Relaxed structures from a DFT study of the basal 30° Shockley partial in GaN (P63mc)

They can include metastable forms and reference structures, such as a clean host or a free molecule. Learned potentials proposed many of the starting structures, and made any amorphous part.

A clean dipole's atoms and cell (144 Ga and 144 N atoms), relaxed in r2SCAN:
288
Lattice="16.9996 -15.5624 0.7024 16.1986 15.5624 -0.6808 0 0 6.3672" pbc="T T T"
N 9.017 7.454 -0.274
Ga 23.776 8.09 -0.3
N 12.748 4.876 -0.181
Ga 20.104 5.499 -0.188
N 14.569 7.465 -0.154
N 20.093 7.45 -0.217
Ga 12.726 8.111 -0.182
Ga 18.258 8.093 -0.166
N 12.742 10.063 -0.157
Ga 20.112 10.677 -0.191
N 14.646 2.279 -0.089
Ga 12.8 2.926 -0.114
Ga 18.316 2.91 -0.102
N 18.269 4.863 -0.146
Ga 14.591 5.513 -0.146
N 18.275 10.044 -0.143
Ga 14.592 10.697 -0.121
Ga 18.338 13.28 -0.077
N 12.937 -0.317 0.03
Ga 14.763 0.326 0.003
N 14.649 12.647 -0.043
Ga 13.034 -2.272 0.132
N 9.409 -2.946 0.247
Ga 24.124 -2.238 0.217
Ga 9.238 0.298 0.221
N 24.173 -5.506 0.272
Ga 9.422 -4.898 0.292
N 7.585 -5.526 0.38
Ga 26.011 -4.82 0.452
N 3.964 -2.933 0.51
Ga 7.578 -2.381 0.461
N 25.993 -2.849 0.555
Ga 29.807 -2.256 0.663
N 2.28 -0.332 0.736
Ga 0.46 0.322 0.801
Ga 5.893 0.304 0.761
N 30.014 -0.316 0.878
Ga 28.193 0.351 0.99
Ga 4.328 2.904 1.003
N 6.168 2.223 1.061
N 28.321 2.302 1.096
Ga 6.247 5.467 1.139
N 7.588 -0.504 1.177
Ga 26.512 2.987 1.231
N 26.537 4.94 1.236
N 9.973 4.859 1.318
Ga 22.849 5.529 1.336
N 22.849 7.478 1.305
Ga 9.946 8.119 1.329
N 22.881 2.291 1.372
Ga 10.018 2.915 1.407
Ga 21.055 2.915 1.443
N 21.021 4.872 1.405
Ga 11.816 5.515 1.403
Ga 17.353 5.504 1.445
N 11.791 7.469 1.402
N 17.338 7.457 1.428
Ga 15.499 8.102 1.439
Ga 20.999 8.072 1.378
N 20.996 10.01 1.396
Ga 11.808 10.717 1.432
Ga 22.99 0.334 1.468
N 11.881 2.288 1.48
N 17.403 2.269 1.497
Ga 15.562 2.917 1.504
N 15.513 4.87 1.451
N 15.519 10.053 1.465
Ga 17.364 10.687 1.459
N 17.428 12.639 1.517
N 15.664 -0.318 1.617
N 21.161 -0.331 1.552
Ga 12.078 0.342 1.63
Ga 17.5 0.315 1.587
Ga 15.593 13.286 1.557
N 17.607 -13.291 1.66
Ga 15.773 -12.639 1.697
Ga 17.678 -10.056 1.74
Ga 17.676 -4.874 1.743
N 12.154 -2.923 1.74
N 17.618 -2.921 1.69
Ga 15.776 -2.273 1.694
Ga 21.318 -2.279 1.708
N 10.317 -0.334 1.701
N 15.835 -10.688 1.757
N 21.386 -10.712 1.765
Ga 12.171 -10.024 1.826
N 12.184 -8.076 1.819
N 17.693 -8.105 1.765
Ga 15.853 -7.459 1.772
Ga 21.396 -7.484 1.805
N 15.837 -5.506 1.758
N 21.381 -5.529 1.78
Ga 12.172 -4.871 1.801
Ga 23.222 -4.87 1.844
N 23.173 -2.926 1.788
Ga 10.336 -2.285 1.802
N 23.244 -8.13 1.882
Ga 10.34 -7.465 1.886
N 10.344 -5.519 1.873
N 26.951 -5.478 2.046
Ga 6.638 -4.978 1.987
N 6.618 -3.075 1.972
Ga 4.848 -2.319 2.12
N 28.841 -2.893 2.228
Ga 26.99 -2.204 2.196
N 4.903 -0.37 2.273
N 32.757 -0.328 2.415
Ga 3.143 0.319 2.368
N 27.22 -0.292 2.518
Ga 30.936 0.328 2.469
N 3.371 2.261 2.568
Ga 7.197 2.842 2.693
Ga 29.232 2.936 2.686
N 7.19 4.81 2.732
N 7.635 -0.493 2.766
N 25.587 2.419 2.802
Ga 25.606 5.539 2.829
Ga 23.766 2.97 2.947
N 23.763 4.918 2.926
Ga 9.03 5.49 2.897
N 9.019 7.453 2.91
Ga 23.774 8.086 2.896
N 23.828 -0.351 3.047
N 9.076 2.252 2.985
N 20.155 2.266 3.048
N 12.744 4.876 3.009
N 18.271 4.862 3.038
Ga 14.589 5.513 3.039
Ga 20.106 5.499 3.003
N 14.569 7.465 3.028
N 20.094 7.45 2.982
Ga 12.726 8.111 2.999
Ga 18.258 8.092 3.021
N 18.273 10.042 3.047
N 12.742 10.063 3.02
Ga 20.111 10.671 3.001
Ga 20.256 0.31 3.142
N 14.64 2.279 3.101
Ga 12.792 2.925 3.081
Ga 18.32 2.909 3.081
Ga 14.594 10.696 3.06
N 14.651 12.646 3.133
Ga 18.341 13.275 3.124
N 18.426 -0.331 3.182
Ga 9.317 0.32 3.212
Ga 14.757 0.327 3.212
Ga 25.57 0.503 3.232
N 14.858 -13.283 3.286
Ga 18.534 -12.642 3.269
N 18.601 -10.696 3.331
N 18.605 -5.518 3.34
Ga 14.918 -4.864 3.349
N 14.869 -2.912 3.296
N 20.391 -2.927 3.302
Ga 13.033 -2.27 3.328
Ga 18.541 -2.283 3.275
N 12.927 -0.314 3.26
N 13.081 -10.673 3.411
Ga 20.455 -10.073 3.358
Ga 14.918 -10.044 3.356
N 14.933 -8.093 3.366
N 20.463 -8.121 3.393
Ga 18.62 -7.471 3.359
Ga 13.097 -7.446 3.407
N 13.084 -5.497 3.396
Ga 20.448 -4.88 3.36
N 9.427 -2.962 3.393
Ga 7.602 -2.38 3.449
Ga 24.1 -2.258 3.388
N 9.415 -8.077 3.487
Ga 24.174 -7.464 3.485
N 24.172 -5.5 3.458
Ga 9.425 -4.908 3.464
N 7.586 -5.53 3.578
Ga 26.012 -4.813 3.634
N 3.965 -2.941 3.727
N 25.991 -2.835 3.74
Ga 29.81 -2.267 3.841
Ga 5.968 0.282 3.757
N 2.279 -0.338 3.966
N 30.005 -0.323 4.039
Ga 0.461 0.32 4.009
Ga 28.192 0.331 4.148
N 6.213 2.181 4.22
Ga 4.349 2.882 4.178
N 28.307 2.294 4.273
Ga 6.25 5.467 4.321
Ga 26.501 3.009 4.4
N 26.532 4.946 4.416
N 9.968 4.849 4.51
Ga 22.849 5.522 4.525
N 22.849 7.466 4.491
Ga 9.945 8.121 4.512
N 22.894 2.279 4.563
Ga 9.992 2.896 4.602
Ga 21.062 2.907 4.631
N 15.514 4.871 4.634
N 21.024 4.862 4.59
Ga 11.809 5.516 4.589
Ga 17.353 5.505 4.628
N 11.791 7.472 4.585
N 17.334 7.457 4.612
Ga 15.496 8.101 4.623
Ga 21.018 8.096 4.562
N 15.512 10.052 4.649
N 21.045 10.053 4.58
Ga 11.817 10.706 4.615
Ga 17.355 10.686 4.643
Ga 22.98 0.311 4.675
N 11.851 2.267 4.671
N 17.406 2.27 4.678
Ga 15.568 2.92 4.685
N 17.41 12.635 4.701
Ga 15.58 13.285 4.741
N 17.606 -13.293 4.848
N 15.686 -0.322 4.797
N 21.16 -0.334 4.754
Ga 11.96 0.317 4.829
Ga 17.511 0.316 4.767
Ga 15.775 -12.639 4.884
N 15.835 -10.688 4.942
N 21.395 -10.729 4.946
Ga 17.678 -10.055 4.927
N 17.693 -8.105 4.95
N 15.84 -5.507 4.941
Ga 17.678 -4.875 4.926
N 12.112 -2.905 4.926
N 17.625 -2.923 4.872
Ga 15.785 -2.274 4.876
Ga 21.311 -2.285 4.897
N 10.062 -0.337 4.912
Ga 12.171 -10.021 5.008
N 12.181 -8.076 5.003
Ga 15.853 -7.458 4.956
Ga 21.397 -7.478 4.988
N 21.383 -5.523 4.964
Ga 12.161 -4.862 4.985
Ga 23.224 -4.86 5.033
N 23.174 -2.909 4.986
Ga 10.264 -2.298 4.99
N 23.244 -8.131 5.065
Ga 10.338 -7.461 5.072
N 10.335 -5.512 5.061
N 6.748 -2.875 5.144
N 26.953 -5.475 5.229
Ga 6.684 -4.876 5.166
Ga 4.903 -2.292 5.299
N 28.862 -2.912 5.411
Ga 27.018 -2.235 5.398
N 5.124 -0.343 5.433
Ga 3.247 0.31 5.542
N 32.727 -0.329 5.596
Ga 25.617 0.503 5.606
Ga 30.911 0.328 5.655
N 3.394 2.252 5.748
N 27.356 -0.348 5.779
Ga 7.169 2.83 5.891
Ga 29.223 2.935 5.866
N 7.183 4.802 5.917
N 25.62 2.414 6.031
Ga 25.609 5.536 6.019
Ga 23.786 2.957 6.144
N 23.769 4.909 6.111
Ga 9.024 5.492 6.079
N 9.036 2.217 6.192
N 20.148 2.267 6.231
N 23.953 -0.307 6.295
Ga 20.241 0.312 6.333
Ga 18.547 -12.654 6.449
N 18.415 -0.332 6.369
N 14.849 -13.283 6.466
N 18.607 -10.703 6.513
Ga 20.457 -10.073 6.536
Ga 14.915 -10.045 6.539
N 14.933 -8.093 6.55
Ga 18.62 -7.47 6.542
N 18.603 -5.518 6.524
Ga 14.919 -4.864 6.53
Ga 20.446 -4.881 6.545
N 14.871 -2.912 6.472
N 20.386 -2.93 6.489
Ga 18.539 -2.284 6.461
N 13.078 -10.674 6.592
N 20.464 -8.121 6.572
Ga 13.097 -7.446 6.588
N 13.085 -5.497 6.573
N 9.415 -8.079 6.671
Ga 24.172 -7.466 6.667

A clean dipole's atoms and cell (142 Ga and 142 N atoms), relaxed in r2SCAN:
284
Lattice="16.9087 -15.5552 0.6443 16.0597 15.5552 -0.7527 0 0 6.3672" pbc="T T T"
Ga 23.59 8.129 -0.383
N 8.939 7.402 -0.313
N 19.952 7.476 -0.283
Ga 19.95 10.698 -0.265
N 20.093 2.281 -0.167
Ga 12.694 2.9 -0.156
N 12.648 4.845 -0.226
N 18.153 4.868 -0.202
Ga 14.483 5.498 -0.199
Ga 19.977 5.522 -0.246
N 14.461 7.449 -0.214
Ga 12.622 8.081 -0.235
Ga 18.117 8.105 -0.231
N 12.631 10.033 -0.212
N 18.122 10.055 -0.21
Ga 14.461 10.697 -0.186
N 14.544 2.271 -0.134
Ga 18.239 2.917 -0.145
N 14.497 12.65 -0.116
Ga 18.175 13.286 -0.142
Ga 18.462 -2.27 0.043
N 12.805 -0.313 0.002
N 18.364 -0.315 -0.037
Ga 9.015 0.222 0.046
Ga 14.646 0.325 -0.033
Ga 20.198 0.327 -0.048
N 20.317 -2.897 0.072
Ga 12.949 -2.259 0.089
Ga 23.993 -2.208 0.138
N 24.01 -5.524 0.196
N 9.335 -2.904 0.184
Ga 9.349 -4.851 0.251
Ga 25.847 -4.865 0.34
Ga 7.543 -2.194 0.33
N 7.527 -5.475 0.365
N 25.826 -2.909 0.429
N 3.939 -2.91 0.523
Ga 29.562 -2.251 0.516
Ga 27.755 0.357 0.65
N 29.647 -0.302 0.699
Ga 6.049 0.22 0.711
N 2.264 -0.323 0.756
Ga 0.424 0.324 0.788
N 6.154 2.165 1.028
N 28.04 2.276 0.951
Ga 4.301 2.86 0.974
Ga 26.293 3.045 1.015
N 26.323 4.981 1.15
Ga 6.185 5.45 1.111
N 22.682 7.511 1.22
N 9.878 4.796 1.279
N 20.881 4.889 1.348
Ga 22.694 5.562 1.269
N 11.701 7.425 1.35
Ga 9.865 8.068 1.282
Ga 20.855 8.126 1.303
N 20.864 10.077 1.317
Ga 22.991 0.415 1.414
N 11.764 2.257 1.437
N 17.311 2.274 1.446
N 22.852 2.341 1.386
Ga 9.9 2.839 1.361
Ga 20.994 2.943 1.427
N 15.404 4.861 1.397
Ga 11.716 5.471 1.356
Ga 17.234 5.509 1.385
N 17.208 7.461 1.362
Ga 15.373 8.1 1.379
N 15.379 10.052 1.401
Ga 11.708 10.687 1.372
Ga 17.212 10.696 1.39
N 17.26 12.647 1.446
Ga 17.416 0.326 1.543
Ga 15.466 2.912 1.452
Ga 15.425 13.291 1.482
N 17.468 -13.285 1.573
Ga 15.631 -12.635 1.603
N 17.538 -2.907 1.637
Ga 15.695 -2.262 1.642
N 15.58 -0.312 1.565
N 21.151 -0.288 1.578
Ga 11.866 0.317 1.585
N 15.721 -10.685 1.683
N 21.251 -10.741 1.685
Ga 17.561 -10.053 1.666
N 17.588 -8.1 1.698
Ga 21.263 -7.477 1.731
Ga 15.756 -7.449 1.71
N 15.746 -5.495 1.703
N 21.258 -5.517 1.717
Ga 17.581 -4.861 1.685
N 12.054 -2.897 1.692
Ga 21.24 -2.248 1.67
N 10.023 -0.337 1.651
Ga 12.093 -9.991 1.773
N 23.096 -8.146 1.798
N 12.108 -8.047 1.767
Ga 10.273 -7.415 1.846
N 10.265 -5.467 1.838
Ga 23.096 -4.864 1.778
Ga 12.092 -4.846 1.754
N 23.083 -2.9 1.756
Ga 10.225 -2.277 1.761
N 26.778 -5.529 1.936
N 6.67 -2.877 1.932
Ga 6.634 -4.84 1.96
N 28.625 -2.899 2.095
Ga 4.843 -2.28 2.115
Ga 26.766 -2.348 2.059
N 26.7 -0.353 2.297
N 5.044 -0.347 2.291
N 32.461 -0.316 2.257
N 25.461 0.229 2.327
Ga 30.619 0.334 2.273
Ga 3.205 0.313 2.365
N 3.341 2.25 2.543
Ga 28.961 2.938 2.524
Ga 7.107 2.826 2.669
N 7.109 4.786 2.705
Ga 25.415 5.612 2.737
N 24.409 -0.375 2.753
Ga 23.585 8.144 2.8
N 8.944 2.177 2.948
Ga 23.86 2.99 2.935
N 23.603 4.951 2.852
Ga 8.95 5.448 2.855
Ga 19.969 5.526 2.935
N 8.945 7.407 2.868
N 19.95 7.479 2.9
Ga 12.62 8.082 2.945
Ga 19.951 10.698 2.918
N 20.048 2.289 3
Ga 12.696 2.9 3.028
Ga 18.215 2.924 3.031
N 12.649 4.845 2.957
N 18.145 4.873 2.98
Ga 14.484 5.498 2.985
N 14.46 7.45 2.969
Ga 18.116 8.105 2.953
N 12.626 10.035 2.961
N 18.122 10.055 2.974
Ga 14.46 10.696 2.996
Ga 18.175 13.286 3.042
N 18.341 -0.315 3.142
Ga 20.171 0.345 3.115
N 14.549 2.272 3.051
N 14.495 12.65 3.061
N 14.72 -13.274 3.193
Ga 18.406 -12.649 3.181
N 14.788 -2.898 3.242
Ga 18.453 -2.266 3.226
N 12.808 -0.312 3.186
Ga 9.013 0.222 3.23
Ga 14.65 0.325 3.152
N 12.987 -10.664 3.348
N 18.477 -10.7 3.254
Ga 20.326 -10.083 3.278
Ga 14.817 -10.037 3.286
N 14.844 -8.084 3.305
N 20.341 -8.125 3.318
Ga 18.507 -7.463 3.291
N 13.004 -5.477 3.345
N 18.499 -5.507 3.281
Ga 20.335 -4.862 3.299
Ga 14.834 -4.849 3.294
N 20.298 -2.906 3.253
Ga 12.95 -2.259 3.273
Ga 24.102 -2.343 3.331
N 9.36 -8.005 3.45
Ga 24.018 -7.494 3.398
Ga 13.017 -7.425 3.355
N 24.021 -5.537 3.379
Ga 9.351 -4.854 3.435
N 9.336 -2.906 3.368
N 7.525 -5.466 3.548
Ga 25.872 -4.914 3.547
Ga 7.543 -2.199 3.514
N 25.893 -2.973 3.648
N 3.939 -2.91 3.707
Ga 29.559 -2.259 3.717
N 29.67 -0.302 3.83
N 2.263 -0.324 3.943
Ga 6.051 0.22 3.894
Ga 0.421 0.323 3.975
Ga 27.844 0.384 4.015
N 27.972 2.32 4.071
N 6.154 2.165 4.211
Ga 4.3 2.86 4.156
Ga 26.131 2.998 4.215
N 26.322 4.981 4.297
Ga 6.185 5.45 4.296
Ga 22.691 5.564 4.438
N 22.682 7.511 4.398
N 22.785 2.299 4.486
Ga 9.899 2.84 4.544
N 9.878 4.798 4.463
N 20.877 4.888 4.523
Ga 11.718 5.471 4.54
N 11.706 7.424 4.534
N 17.208 7.46 4.547
Ga 9.867 8.058 4.475
Ga 20.855 8.126 4.486
N 20.864 10.078 4.501
N 11.763 2.257 4.62
N 17.318 2.276 4.638
Ga 15.47 2.912 4.641
Ga 20.955 2.941 4.568
N 15.405 4.86 4.582
Ga 17.235 5.508 4.573
Ga 15.372 8.099 4.563
N 15.377 10.052 4.584
Ga 11.713 10.68 4.561
Ga 17.21 10.696 4.573
N 17.256 12.648 4.629
N 21.112 -0.305 4.691
Ga 17.422 0.326 4.728
Ga 15.42 13.288 4.666
N 17.473 -13.286 4.763
Ga 15.639 -12.637 4.794
N 17.538 -2.906 4.825
Ga 15.696 -2.261 4.827
Ga 21.241 -2.26 4.835
N 10.023 -0.338 4.834
N 15.583 -0.311 4.753
Ga 11.866 0.318 4.768
N 15.723 -10.686 4.871
N 21.251 -10.741 4.868
Ga 17.562 -10.053 4.852
Ga 12.079 -10.003 4.946
N 17.588 -8.099 4.883
Ga 21.262 -7.477 4.915
Ga 15.756 -7.449 4.895
N 15.747 -5.495 4.887
N 21.256 -5.517 4.899
Ga 17.581 -4.861 4.87
Ga 12.092 -4.846 4.938
N 12.053 -2.898 4.875
N 23.085 -2.91 4.888
Ga 10.225 -2.277 4.944
Ga 22.89 0.44 4.881
N 12.109 -8.051 4.95
N 23.096 -8.146 4.983
Ga 10.275 -7.419 5.04
N 10.265 -5.469 5.025
Ga 23.097 -4.87 4.952
N 26.785 -5.548 5.14
Ga 6.635 -4.84 5.147
N 6.671 -2.877 5.118
N 28.655 -2.942 5.286
Ga 4.844 -2.28 5.298
Ga 26.812 -2.212 5.266
N 32.44 -0.315 5.443
N 26.989 -0.359 5.462
N 5.047 -0.347 5.474
Ga 3.208 0.313 5.548
Ga 30.593 0.326 5.477
N 3.344 2.249 5.728
Ga 28.916 2.94 5.689
N 25.416 2.477 5.884
Ga 7.106 2.825 5.852
N 7.108 4.784 5.889
Ga 25.41 5.552 5.903
N 23.569 4.96 6.034
Ga 8.948 5.445 6.04
N 8.945 2.177 6.132
Ga 23.666 3.002 6.086
N 23.753 -0.362 6.271
N 14.685 -13.276 6.368
Ga 18.412 -12.648 6.366
N 18.48 -10.7 6.438
N 14.785 -2.898 6.425
N 12.971 -10.667 6.533
Ga 20.328 -10.082 6.461
Ga 14.809 -10.04 6.468
N 14.842 -8.086 6.488
N 20.342 -8.125 6.502
Ga 18.509 -7.462 6.475
Ga 13.017 -7.426 6.535
N 13.004 -5.478 6.528
N 18.503 -5.504 6.465
Ga 20.341 -4.859 6.484
Ga 14.833 -4.849 6.477
N 9.361 -8.042 6.637
Ga 24.016 -7.486 6.583
